Relaxed point defects in MgS2 (Pa-3)

Each is one defect in a periodic cell, named by the atoms that it adds and removes. Nearby atoms may have rearranged, and its site needn't be the most stable one. Unless it was free, the lattice is the bulk crystal's, which may come from another functional.

S in place of one Mg atom (Mg15S33, charge -2), relaxed in r2SCAN:
48
Lattice="6.1068 -6.1068 -6.1068 6.1068 6.1068 -6.1068 6.1068 -6.1068 6.1068" pbc="T T T"
S 12.817 -0.632 -9.709
Mg 12.218 -3.015 -9.078
Mg 9.121 0.061 -9.108
S 9.76 -2.392 -8.522
S 14.638 -5.492 -6.673
S 8.693 -5.408 -6.733
S 6.693 -2.424 -6.679
S 12.838 -2.435 -6.691
S 8.564 0.616 -6.65
S 6.813 3.118 -6.541
Mg 12.225 -6.074 -6.075
Mg 9.161 -3.058 -6.074
S 9.798 -6.664 -5.498
S 9.782 -0.624 -5.504
S 11.645 -3.601 -5.438
S 15.684 -6.699 -5.345
S 5.429 2.237 -5.258
S 8.512 -3.636 -3.654
S 12.809 -6.639 -3.61
S 14.611 -3.595 -3.596
S 6.742 -0.587 -3.606
S 8.573 2.466 -3.601
Mg 9.099 -6.078 -3.068
Mg 6.085 -3.048 -3.116
Mg 12.253 -9.058 -3.042
Mg 12.216 -2.835 -3.034
Mg 3.031 0.04 -3.01
Mg 9.215 -0.003 -3.018
S 5.492 -5.489 -2.461
S 9.776 -8.521 -2.419
S 11.537 -5.472 -2.433
S 3.633 -2.415 -2.397
S 9.815 -2.445 -2.428
S 5.499 0.587 -2.404
S 12.171 -1.248 -1.045
S 6.717 -2.399 -0.669
S 8.596 -5.447 -0.601
Mg 6.109 -6.038 -0.109
Mg 9.196 -9.178 0.025
Mg 12.167 -6.175 0.023
Mg 9.184 -2.97 0.026
Mg 3.178 -3.027 0.111
S 11.59 -9.752 0.608
S 9.717 -6.722 0.615
S 5.575 -3.59 0.601
S 6.741 -6.506 2.213
S 8.575 -3.61 2.484
S 5.492 -5.32 3.361

S in place of one Mg atom (Mg15S33, charge -4), loosely relaxed in r2SCAN:
48
Lattice="6.1068 -6.1068 -6.1068 6.1068 6.1068 -6.1068 6.1068 -6.1068 6.1068" pbc="T T T"
S 12.811 -0.886 -9.327
S 9.73 -2.477 -8.611
S 11.487 0.477 -8.506
S 14.621 -5.498 -6.686
S 12.704 -2.508 -6.706
S 8.556 0.595 -6.713
S 6.74 3.634 -6.665
Mg 9.19 -3.082 -6.162
Mg 12.124 -6.07 -6.103
Mg 15.127 -3.031 -6.138
Mg 6.079 -0.019 -6.071
Mg 9.1 3.058 -6.091
S 9.77 -0.627 -5.534
S 11.603 -3.682 -5.364
S 6.63 -5.13 -5.301
S 8.14 -4.034 -4.088
S 12.778 -6.696 -3.667
S 6.926 -0.631 -3.655
S 14.626 -3.705 -3.634
S 8.554 2.404 -3.648
Mg 15.222 -6.15 -3.1
Mg 6.133 -3.076 -2.996
Mg 9.302 -0.085 -2.985
Mg 6.024 2.882 -3.038
Mg 12.133 -2.985 -2.924
Mg 9.032 -6.053 -2.835
S 9.743 -8.569 -2.456
S 9.788 -2.437 -2.509
S 5.533 0.465 -2.512
S 11.554 -5.517 -2.45
S 3.663 -2.576 -2.407
S 2.953 0.667 -0.963
S 12.884 -8.431 -0.769
S 8.275 -5.164 -0.747
S 6.583 -2.331 -0.611
Mg 9.141 -3.016 -0.193
Mg 6.17 -6.04 -0.03
S 11.648 -9.565 0.545
S 3.628 -0.595 0.547
S 11.606 -3.695 0.585
S 5.443 -3.581 0.601
S 9.658 -0.637 0.632
S 10.125 -7.165 0.733
S 6.72 -6.701 2.409
S 8.576 -3.707 2.362
Mg 9.267 -6.269 2.787
Mg 6.127 -3.081 2.994
S 5.557 -5.446 3.6

S in place of one Mg atom (Mg15S33, charge -1, atomic moments summing to 0.7 μB), relaxed in r2SCAN:
48
Lattice="6.1068 -6.1068 -6.1068 6.1068 6.1068 -6.1068 6.1068 -6.1068 6.1068" pbc="T T T"
S 12.82 -0.625 -9.711
Mg 12.226 -3.006 -9.063
Mg 9.15 0.055 -9.123
S 9.764 -2.397 -8.525
S 14.658 -5.496 -6.676
S 8.653 -5.43 -6.71
S 6.694 -2.42 -6.681
S 12.849 -2.432 -6.683
S 8.562 0.625 -6.663
S 6.82 3.242 -6.401
Mg 12.224 -6.081 -6.086
Mg 9.141 -3.049 -6.094
S 9.786 -6.673 -5.494
S 11.622 -3.62 -5.49
S 9.771 -0.612 -5.505
S 15.755 -6.696 -5.389
S 5.399 2.259 -5.283
S 8.527 -3.638 -3.656
S 12.815 -6.624 -3.615
S 14.607 -3.6 -3.586
S 6.728 -0.584 -3.612
S 8.577 2.47 -3.606
Mg 9.102 -6.088 -3.054
Mg 6.069 -3.048 -3.115
Mg 12.177 -2.94 -3.121
Mg 12.262 -9.042 -3.031
Mg 3.032 0.046 -3.003
Mg 9.184 0.01 -3.034
S 5.496 -5.486 -2.457
S 9.78 -8.523 -2.42
S 11.574 -5.44 -2.423
S 9.777 -2.451 -2.445
S 3.616 -2.412 -2.384
S 5.505 0.601 -2.406
S 12.201 -1.246 -1.094
S 6.712 -2.396 -0.667
S 8.585 -5.457 -0.591
Mg 6.102 -6.062 -0.103
Mg 9.207 -9.174 0.035
Mg 12.181 -6.18 0.029
Mg 9.134 -2.973 0.021
Mg 3.25 -3.064 0.107
S 11.597 -9.752 0.607
S 9.726 -6.712 0.627
S 5.613 -3.608 0.619
S 6.706 -6.546 2.266
S 8.571 -3.605 2.48
S 5.476 -5.314 3.381

S in place of one Mg atom (Mg15S33, charge -3, atomic moments summing to 0.6 μB), relaxed in r2SCAN:
48
Lattice="6.1068 -6.1068 -6.1068 6.1068 6.1068 -6.1068 6.1068 -6.1068 6.1068" pbc="T T T"
S 12.813 -0.862 -9.39
S 9.742 -2.484 -8.603
S 11.537 0.461 -8.437
S 14.64 -5.516 -6.689
S 12.727 -2.517 -6.701
S 8.574 0.599 -6.714
S 6.75 3.641 -6.679
Mg 15.144 -3.039 -6.152
Mg 12.178 -6.104 -6.108
Mg 9.188 -3.093 -6.148
Mg 9.111 3.054 -6.095
S 9.753 -0.644 -5.52
S 5.52 2.422 -5.52
S 11.611 -3.695 -5.388
S 6.482 -5.061 -5.224
S 8.104 -3.985 -4.037
S 12.805 -6.704 -3.675
S 14.651 -3.696 -3.663
S 6.857 -0.632 -3.666
S 8.556 2.392 -3.652
Mg 15.255 -6.145 -3.092
Mg 9.067 -6.088 -2.979
Mg 6.09 -3.068 -2.989
Mg 9.279 -0.108 -2.987
Mg 6.045 2.896 -3.035
Mg 12.134 -2.997 -2.937
S 9.75 -8.576 -2.476
S 11.562 -5.523 -2.482
S 9.771 -2.476 -2.498
S 5.518 0.483 -2.494
S 3.666 -2.535 -2.443
S 2.862 0.644 -0.889
S 12.876 -8.388 -0.801
S 8.405 -5.321 -0.714
S 6.653 -2.416 -0.617
Mg 9.192 -3.033 -0.152
Mg 6.157 -6.102 0.021
Mg 12.199 -6.082 0.011
S 11.622 -9.468 0.494
S 5.467 -3.631 0.59
S 3.665 -0.608 0.562
S 9.68 -0.646 0.637
S 9.945 -6.943 0.653
S 6.722 -6.707 2.431
S 8.573 -3.704 2.386
Mg 9.23 -6.22 2.879
Mg 6.116 -3.088 2.98
S 5.536 -5.454 3.599

S in place of one Mg atom (Mg15S33, charge -5, atomic moments summing to 0.7 μB), loosely relaxed in r2SCAN:
48
Lattice="6.1068 -6.1068 -6.1068 6.1068 6.1068 -6.1068 6.1068 -6.1068 6.1068" pbc="T T T"
S 12.837 -0.883 -9.419
S 9.895 -2.532 -8.721
S 11.512 0.412 -8.483
S 12.737 -2.508 -6.73
S 8.655 0.691 -6.658
S 6.761 3.603 -6.64
Mg 9.123 -3.025 -6.272
Mg 12.152 -6.041 -6.147
Mg 15.118 -3.097 -6.105
S 6.525 -4.889 -5.453
S 9.82 -0.6 -5.513
S 5.548 2.318 -5.544
S 15.732 -6.762 -5.413
S 11.559 -3.648 -5.421
S 8.024 -3.99 -4.199
S 12.755 -6.613 -3.788
S 6.887 -0.683 -3.639
S 8.599 2.385 -3.626
S 14.504 -3.699 -3.525
Mg 6.121 2.87 -3.101
Mg 12.321 -9.125 -3.038
Mg 15.148 -6.215 -2.996
Mg 9.025 -6.026 -2.983
Mg 9.313 -0.113 -2.986
Mg 6.05 -3.136 -2.908
Mg 12.109 -2.982 -2.905
S 11.52 -5.511 -2.518
S 5.556 0.479 -2.515
S 9.768 -8.579 -2.424
S 9.803 -2.425 -2.448
S 3.557 -2.53 -2.35
S 13.167 -8.247 -1.01
S 2.846 0.612 -0.908
S 8.36 -5.247 -0.768
S 6.635 -2.369 -0.604
S 8.524 0.564 -0.582
Mg 9.208 -3.042 -0.155
Mg 12.239 -6.282 -0.042
Mg 6.188 -6.067 -0.017
Mg 3.032 -3.03 0.071
S 5.507 -3.591 0.649
S 3.68 -0.6 0.556
S 9.994 -7.065 0.684
S 11.174 -9.654 1.03
S 8.648 -3.737 2.344
S 6.729 -6.699 2.407
Mg 9.257 -6.25 2.849
S 5.562 -5.419 3.561

S in place of one Mg atom (Mg35S73, charge +2), relaxed in r2SCAN:
108
Lattice="0 -6.1068 -12.2135 -12.2135 0 6.1068 -6.1068 12.2135 0" pbc="T T T"
S -3.633 -3.656 -9.788
S -5.504 -0.598 -9.768
S -3.676 2.47 -9.764
S -5.543 5.551 -9.805
Mg -6.098 -3.046 -9.166
Mg -9.159 0.001 -9.16
Mg -3.059 0.007 -9.157
Mg -6.123 3.008 -9.12
Mg -9.195 6.124 -9.112
S -6.699 -5.499 -8.553
S -2.431 -2.454 -8.578
S -6.714 0.589 -8.554
S -8.558 3.681 -8.574
S -6.709 6.738 -8.606
S -8.561 -2.47 -8.539
S -9.8 -5.541 -6.67
S -11.584 -2.495 -6.719
S -5.502 -2.454 -6.713
S -9.769 0.599 -6.713
S -3.649 0.603 -6.711
S -11.618 3.668 -6.711
S -5.499 3.664 -6.711
S -9.757 6.724 -6.698
Mg -9.119 -2.995 -6.068
Mg -3.055 -3.042 -6.113
Mg -12.212 0.035 -6.103
Mg -6.1 0.002 -6.109
Mg -15.222 3.018 -6.089
Mg -9.166 3.059 -6.108
Mg -3.052 3.054 -6.106
Mg -12.182 6.114 -6.108
Mg -6.094 6.095 -6.071
S -12.773 -3.689 -5.548
S -6.706 -3.665 -5.514
S -14.658 -0.593 -5.5
S -8.549 -0.573 -5.494
S -2.439 -0.594 -5.505
S -12.804 2.461 -5.493
S -6.712 2.454 -5.519
S -14.709 5.503 -5.483
S -8.543 5.512 -5.513
S -6.717 8.547 -5.529
S -9.758 -3.647 -3.655
S -11.622 -0.596 -3.672
S -5.526 -0.615 -3.662
S -9.762 2.456 -3.659
S -11.618 5.508 -3.664
S -9.759 8.552 -3.662
S -3.635 2.429 -3.649
S -5.494 5.5 -3.639
Mg -6.106 -3.053 -3.053
Mg -3.107 -0.042 -3.088
Mg -6.112 3.046 -3.065
Mg -9.156 6.093 -3.059
Mg -6.146 9.118 -3.1
Mg -12.172 -3.011 -3.005
Mg -9.163 0.015 -3.047
Mg -12.206 3.061 -3.041
Mg -15.213 6.149 -3.019
S -12.825 0.608 -2.466
S -14.683 3.678 -2.456
S -8.561 9.755 -2.451
S -8.559 -2.445 -2.443
S -6.701 0.6 -2.441
S -8.557 3.651 -2.447
S -12.793 6.722 -2.444
S -6.697 6.703 -2.433
S -11.601 -2.439 -0.576
S -9.775 0.596 -0.592
S -3.608 0.604 -0.623
S -5.515 3.646 -0.613
S -11.606 3.653 -0.586
S -15.879 6.702 -0.6
S -9.769 6.68 -0.612
S -3.66 6.7 -0.605
S -11.612 9.773 -0.591
S -5.546 9.796 -0.559
Mg -12.224 0.013 -0.035
Mg -6.137 -0.006 0.002
S 0 0.002 -0.002
Mg -9.152 3.048 0.002
Mg -3.098 3.091 -0.017
Mg -12.219 6.106 0.002
Mg -6.106 6.073 -0.002
Mg -15.263 9.149 0.007
Mg -9.198 9.101 -0.038
S -8.562 -0.616 0.593
S -12.819 2.444 0.606
S -6.7 2.439 0.605
S -14.669 5.504 0.605
S -8.549 5.509 0.607
S -12.815 8.561 0.608
S -6.735 8.602 0.612
S -8.515 11.65 0.563
S -11.603 5.52 2.447
S -9.756 8.579 2.432
S -11.619 11.607 2.447
S -11.608 -0.631 2.502
S -9.759 2.427 2.468
S -15.887 8.562 2.471
Mg -9.122 -0.015 3.008
Mg -12.194 3.102 3.013
Mg -15.26 6.101 3.051
Mg -12.219 9.154 3.06
S -12.774 0.557 3.7
S -14.641 3.637 3.658
S -12.814 6.706 3.662
S -14.685 9.764 3.682

One Mg vacancy (Mg35S72, charge -2), relaxed in r2SCAN:
107
Lattice="0 -6.1068 -12.2135 -12.2135 0 6.1068 -6.1068 12.2135 0" pbc="T T T"
S -5.508 -0.608 -9.757
S -5.506 5.486 -9.753
S -3.672 -3.652 -9.746
Mg -6.115 -3.064 -9.151
Mg -3.049 -0.009 -9.168
Mg -6.102 3.101 -9.205
Mg -9.117 6.1 -9.214
S -6.722 -5.513 -8.558
S -8.557 -2.439 -8.566
S -6.705 0.611 -8.558
S -2.467 -2.45 -8.54
S -8.563 3.637 -8.541
S -6.696 6.681 -8.528
S -9.762 -5.51 -6.718
S -11.636 -2.422 -6.689
S -5.502 -2.449 -6.702
S -9.76 0.601 -6.703
S -3.663 0.599 -6.71
S -11.603 3.647 -6.707
S -5.513 3.649 -6.711
S -9.765 6.697 -6.715
Mg -9.204 -3.119 -6.134
Mg -3.047 -3.062 -6.099
Mg -12.222 -0.016 -6.102
Mg -6.112 -0.001 -6.104
Mg -9.154 3.047 -6.105
Mg -15.322 3.099 -6.114
Mg -3.054 3.053 -6.106
Mg -12.229 6.11 -6.112
Mg -6.109 6.112 -6.12
S -12.829 -3.65 -5.5
S -6.709 -3.646 -5.493
S -14.667 -0.615 -5.511
S -8.562 -0.624 -5.512
S -2.459 -0.606 -5.507
S -6.707 2.447 -5.489
S -12.825 2.451 -5.511
S -14.635 5.521 -5.525
S -8.568 5.5 -5.495
S -6.7 8.568 -5.484
S -9.767 -3.663 -3.661
S -5.489 -0.591 -3.651
S -15.853 2.435 -3.654
S -9.76 2.446 -3.654
S -3.665 2.467 -3.663
S -11.608 5.504 -3.65
S -5.513 5.503 -3.663
S -9.761 8.565 -3.651
S -11.603 -0.602 -3.642
Mg -12.244 -3.098 -3.108
Mg -6.108 -3.054 -3.052
Mg -9.156 -0.016 -3.058
Mg -12.221 3.052 -3.062
Mg -15.33 6.075 -3.091
Mg -2.992 0.031 -3.013
Mg -6.101 3.055 -3.043
Mg -9.166 6.123 -3.046
Mg -6.078 9.205 -2.997
S -8.561 -2.459 -2.454
S -6.714 0.602 -2.455
S -8.562 3.66 -2.451
S -2.469 3.671 -2.451
S -12.833 6.698 -2.454
S -6.719 6.708 -2.463
S -12.809 0.604 -2.442
S -14.657 3.639 -2.442
S -8.556 9.77 -2.444
S -11.622 -2.461 -0.621
S -9.754 0.607 -0.61
S -3.687 0.585 -0.579
S -11.615 3.659 -0.616
S -5.497 3.656 -0.594
S -15.863 6.712 -0.598
S -9.76 6.73 -0.593
S -3.655 6.721 -0.593
S -11.613 9.752 -0.611
S -5.493 9.756 -0.605
Mg -12.213 -0.006 0.015
Mg -6.093 -0.004 0.007
Mg -3 3.008 0.009
Mg -9.168 3.06 0
Mg -12.21 6.108 -0.001
Mg -6.1 6.122 -0.003
Mg -15.275 9.168 -0.006
Mg -9.119 9.225 0.03
S -8.557 -0.591 0.61
S -12.809 2.458 0.607
S -6.719 2.46 0.603
S -14.659 5.507 0.605
S -8.562 5.505 0.599
S -6.687 8.528 0.584
S -12.82 8.555 0.597
S -8.56 11.616 0.614
S -11.626 -0.574 2.423
S -9.759 2.469 2.435
S -15.855 8.557 2.435
S -11.618 5.496 2.454
S -9.765 8.546 2.461
S -11.6 11.619 2.453
Mg -12.207 9.17 3.046
Mg -9.205 0.007 3.109
Mg -12.22 3.005 3.1
Mg -15.273 6.115 3.063
Mg -9.161 6.107 3.055
S -12.816 0.621 3.648
S -14.65 9.759 3.641
S -12.814 6.715 3.652
